Relaxed structures: Cmcm SrSn(010) on I4/mmm Li2CN2(100)

6 cells of SrSn(010) on 4 of Li2CN2(100), with [001] along [001]; the film is strained by −3.0% and −4.4% in the plane and +1.9% along its normal. The learned potential PET-MAD placed the film on the substrate, for up to three pairs of terminations. DFT then relaxed up to 6 Å on each side of the interface, with the rest of the substrate held and the rest of the film rigid, and the same atoms of each slab alone.

The interface (40 C, 80 Li, 80 N, 24 Sn and 24 Sr atoms), relaxed in r2SCAN+rVV10:
248
Lattice="0 8.7267 0 -14.5408 0 0 0 0 43.2" pbc="T T F"
Li -14.537 2.379 7.411
Li -10.901 2.379 7.411
Li -7.266 2.379 7.411
Li -3.631 2.379 7.411
N -12.719 3.13 7.405
N -9.083 3.13 7.405
N -5.448 3.13 7.405
N -1.813 3.13 7.405
C -12.72 4.357 7.396
C -9.085 4.357 7.396
C -5.449 4.357 7.396
C -1.814 4.357 7.396
N -12.72 5.584 7.405
N -9.085 5.584 7.405
N -5.449 5.584 7.405
N -1.814 5.584 7.405
Li -14.539 6.348 7.402
Li -10.904 6.348 7.402
Li -7.269 6.348 7.402
Li -3.633 6.348 7.402
N -14.539 1.221 9.158
N -10.904 1.221 9.158
N -7.268 1.221 9.158
N -3.633 1.221 9.158
Li -12.722 2.181 9.178
Li -9.086 2.181 9.178
Li -5.451 2.181 9.178
Li -1.816 2.181 9.178
Li -12.721 6.538 9.176
Li -9.085 6.538 9.176
Li -5.45 6.538 9.176
Li -1.815 6.538 9.176
N -14.539 7.496 9.155
N -10.903 7.496 9.155
N -7.268 7.496 9.155
N -3.633 7.496 9.155
C -14.539 8.722 9.16
C -10.904 8.722 9.16
C -7.269 8.722 9.16
C -3.634 8.722 9.16
Li -14.538 2.185 10.99
Li -10.903 2.185 10.99
Li -7.267 2.185 10.99
Li -3.632 2.185 10.99
N -12.72 3.135 11.003
N -9.085 3.135 11.003
N -5.45 3.135 11.003
N -1.815 3.135 11.003
C -12.722 4.361 11.002
C -9.087 4.361 11.002
C -5.452 4.361 11.002
C -1.817 4.361 11.002
N -12.724 5.586 11.005
N -9.088 5.586 11.005
N -5.453 5.586 11.005
N -1.818 5.586 11.005
Li -10.906 6.541 10.991
Li -7.271 6.541 10.991
Li -3.636 6.541 10.991
Li -0.001 6.541 10.991
C -10.906 0 12.812
C -7.27 0 12.812
C -3.635 0 12.812
C 0 0 12.812
N -10.906 1.23 12.812
N -7.27 1.23 12.812
N -3.635 1.23 12.812
N 0 1.23 12.812
Li -12.723 2.182 12.812
Li -9.088 2.182 12.812
Li -5.453 2.182 12.812
Li -1.818 2.182 12.812
Li -12.723 6.545 12.812
Li -9.088 6.545 12.812
Li -5.453 6.545 12.812
Li -1.818 6.545 12.812
N -10.906 7.496 12.812
N -7.27 7.496 12.812
N -3.635 7.496 12.812
N 0 7.496 12.812
Li -10.906 2.182 14.63
Li -7.27 2.182 14.63
Li -3.635 2.182 14.63
Li 0 2.182 14.63
N -12.723 3.133 14.63
N -9.088 3.133 14.63
N -5.453 3.133 14.63
N -1.818 3.133 14.63
C -12.723 4.363 14.63
C -9.088 4.363 14.63
C -5.453 4.363 14.63
C -1.818 4.363 14.63
N -12.723 5.594 14.63
N -9.088 5.594 14.63
N -5.453 5.594 14.63
N -1.818 5.594 14.63
Li -10.906 6.545 14.63
Li -7.27 6.545 14.63
Li -3.635 6.545 14.63
Li 0 6.545 14.63
C -10.906 0 16.448
C -7.27 0 16.448
C -3.635 0 16.448
C 0 0 16.448
N -10.906 1.23 16.448
N -7.27 1.23 16.448
N -3.635 1.23 16.448
N 0 1.23 16.448
Li -12.723 2.182 16.448
Li -9.088 2.182 16.448
Li -5.453 2.182 16.448
Li -1.818 2.182 16.448
Li -12.723 6.545 16.448
Li -9.088 6.545 16.448
Li -5.453 6.545 16.448
Li -1.818 6.545 16.448
N -10.906 7.496 16.448
N -7.27 7.496 16.448
N -3.635 7.496 16.448
N 0 7.496 16.448
Li -10.906 2.182 18.265
Li -7.27 2.182 18.265
Li -3.635 2.182 18.265
Li 0 2.182 18.265
N -12.723 3.133 18.265
N -9.088 3.133 18.265
N -5.453 3.133 18.265
N -1.818 3.133 18.265
C -12.723 4.363 18.265
C -9.088 4.363 18.265
C -5.453 4.363 18.265
C -1.818 4.363 18.265
N -12.723 5.594 18.265
N -9.088 5.594 18.265
N -5.453 5.594 18.265
N -1.818 5.594 18.265
Li -10.906 6.545 18.265
Li -7.27 6.545 18.265
Li -3.635 6.545 18.265
Li 0 6.545 18.265
C -7.295 0.052 20.038
C -3.616 0.053 20.033
Li -5.455 6.671 19.989
N -7.301 7.555 19.965
N -3.608 7.556 19.956
C -14.529 0.039 20.118
C -10.918 0.038 20.122
N -7.284 1.277 20.107
N -3.627 1.278 20.103
Li -9.107 2.231 20.125
Li -5.456 2.196 20.058
Li -1.803 2.229 20.121
Li -12.723 6.56 20.117
Li -9.119 6.593 20.063
Li -1.788 6.6 20.055
N -14.523 7.537 20.076
N -10.922 7.535 20.083
N -14.536 1.268 20.157
N -10.913 1.267 20.159
Li -12.725 2.242 20.169
Li -7.289 6.6 21.739
Li -3.618 6.598 21.724
N -5.456 3.278 21.752
C -5.455 4.503 21.765
N -5.453 5.728 21.791
Li -7.252 2.297 21.867
Li -3.661 2.295 21.86
N -1.85 3.22 21.941
C -9.064 4.447 21.946
C -1.846 4.449 21.931
N -9.065 5.676 21.944
N -1.841 5.677 21.927
Li -10.899 6.578 21.947
Li -0.009 6.58 21.934
Li -10.883 2.26 22.018
Li -0.033 2.262 22.012
N -9.065 3.219 21.953
C -12.728 4.426 22.039
N -12.726 5.657 22.024
N -12.729 3.195 22.052
N -7.201 7.814 23.249
N -3.692 7.821 23.219
Li -5.442 7.013 23.289
C -7.142 0.284 23.48
C -3.76 0.288 23.466
Li -5.45 2.573 23.606
Li -2.004 6.921 23.621
N -0.101 7.626 23.63
C -10.8 0.112 23.693
C -0.126 0.124 23.683
N -3.835 1.484 23.746
Li -8.902 6.917 23.655
N -10.817 7.613 23.653
N -10.776 1.341 23.829
N -0.156 1.351 23.828
N -7.074 1.483 23.75
Li -8.897 2.376 23.881
Li -2.023 2.386 23.864
Li -12.737 6.877 23.86
Li -12.738 2.278 23.994
Sr -5.503 0.843 26.129
Sr -10.407 0.797 26.419
Sr -0.587 0.798 26.41
Sr -10.393 5.241 26.415
Sr -0.601 5.236 26.423
Sr -5.506 5.222 26.479
Sn -7.944 3.043 26.996
Sn -3.058 3.046 26.983
Sn -3.074 7.377 27.035
Sn -12.767 3.036 27.104
Sn -7.926 7.379 27.051
Sn -12.769 7.363 27.194
Sn -7.927 0.857 28.968
Sn -3.075 0.856 28.955
Sn -7.94 5.195 28.985
Sn -3.061 5.196 28.977
Sn -12.77 0.856 29.09
Sn -12.77 5.179 29.082
Sr -5.499 3.002 29.74
Sr -5.499 7.409 29.743
Sr -10.333 3.017 29.804
Sr -0.669 3.016 29.801
Sr -10.333 7.394 29.811
Sr -0.67 7.395 29.807
Sr -12.771 0.842 32.529
Sr -7.924 0.842 32.529
Sr -3.077 0.842 32.529
Sr -12.771 5.205 32.529
Sr -7.924 5.205 32.529
Sr -3.077 5.205 32.529
Sn -10.349 3.024 33.29
Sn -5.502 3.024 33.29
Sn -0.655 3.024 33.29
Sn -10.349 7.387 33.29
Sn -5.502 7.387 33.29
Sn -0.655 7.387 33.29
Sn -10.349 0.844 35.24
Sn -5.502 0.844 35.24
Sn -0.655 0.844 35.24
Sn -10.349 5.208 35.24
Sn -5.502 5.208 35.24
Sn -0.655 5.208 35.24
Sr -12.769 3.026 35.847
Sr -7.922 3.026 35.847
Sr -3.075 3.026 35.847
Sr -12.769 7.389 35.847
Sr -7.922 7.389 35.847
Sr -3.075 7.389 35.847

The strained slab of Cmcm SrSn(010) alone (24 Sn and 24 Sr atoms), relaxed in r2SCAN+rVV10:
48
Lattice="0 8.7267 0 -14.5408 0 0 0 0 22.4" pbc="T T F"
Sr -10.359 0.865 6.443
Sr -5.512 0.865 6.442
Sr -0.665 0.865 6.443
Sr -10.359 5.228 6.443
Sr -5.511 5.228 6.442
Sr -0.665 5.228 6.442
Sn -12.783 3.046 7.089
Sn -7.936 3.046 7.088
Sn -3.089 3.046 7.088
Sn -12.783 7.41 7.089
Sn -7.936 7.41 7.088
Sn -3.089 7.41 7.088
Sn -12.781 0.865 9.045
Sn -7.934 0.865 9.045
Sn -3.087 0.865 9.045
Sn -12.781 5.228 9.045
Sn -7.934 5.228 9.045
Sn -3.087 5.228 9.045
Sr -10.358 3.046 9.836
Sr -5.512 3.046 9.836
Sr -0.665 3.046 9.836
Sr -10.358 7.409 9.836
Sr -5.511 7.409 9.835
Sr -0.665 7.409 9.836
Sr -12.783 0.86 12.556
Sr -7.937 0.86 12.556
Sr -3.09 0.86 12.556
Sr -12.783 5.223 12.556
Sr -7.937 5.223 12.556
Sr -3.09 5.223 12.556
Sn -10.361 3.042 13.317
Sn -5.514 3.042 13.317
Sn -0.667 3.042 13.317
Sn -10.361 7.405 13.317
Sn -5.514 7.405 13.317
Sn -0.667 7.405 13.317
Sn -10.361 0.862 15.267
Sn -5.514 0.862 15.267
Sn -0.667 0.862 15.267
Sn -10.361 5.225 15.267
Sn -5.514 5.225 15.267
Sn -0.667 5.225 15.267
Sr -12.781 3.043 15.874
Sr -7.934 3.043 15.874
Sr -3.087 3.043 15.874
Sr -12.781 7.406 15.874
Sr -7.934 7.406 15.874
Sr -3.087 7.406 15.874
